Relaxed surfaces of FeBO3 (R-3c)

Miller indices refer to the conventional cell with roughly a = 4.6 Å, c = 14.5 Å. A slab's termination, or an adsorbate's site, needn't be the most stable one. Unless it was free, the lattice is the bulk crystal's, which may come from another functional.

A (10-14) slab (8 B, 8 Fe and 24 O atoms), relaxed in r2SCAN+U:
40
Lattice="4.6333 0 0 0 7.2179 0 0 0 23.8213" pbc="T T F"
O 0.788 1.504 7.113
O 3.845 5.113 7.112
O 1.342 6.023 7.749
B 0.05 2.403 7.795
O 3.29 2.414 7.75
B 4.582 6.012 7.794
Fe 2.231 0.644 7.974
Fe 2.402 4.253 7.974
O 0.701 3.333 8.631
O 3.932 6.942 8.63
O 1.617 0.909 9.816
O 3.016 4.518 9.815
Fe 0.036 3.581 10.526
Fe 4.597 7.19 10.527
B 2.321 1.804 10.598
O 3.694 1.799 10.551
O 0.939 5.408 10.551
B 2.312 5.413 10.598
O 1.64 2.694 11.385
O 2.993 6.302 11.386
O 0.677 0.28 12.436
O 3.956 3.89 12.436
B 4.629 1.17 13.223
B 0.005 4.78 13.223
O 3.256 1.175 13.27
Fe 2.353 3.002 13.294
O 1.378 4.784 13.27
Fe 2.28 6.611 13.295
O 0.7 2.065 14.006
O 3.934 5.674 14.006
O 3.018 3.25 15.191
O 1.615 6.859 15.19
Fe 0.086 2.33 15.847
Fe 4.548 5.939 15.848
B 2.266 0.571 16.026
B 2.367 4.18 16.027
O 3.66 0.56 16.071
O 0.974 4.169 16.072
O 1.528 1.47 16.709
O 3.105 5.079 16.71
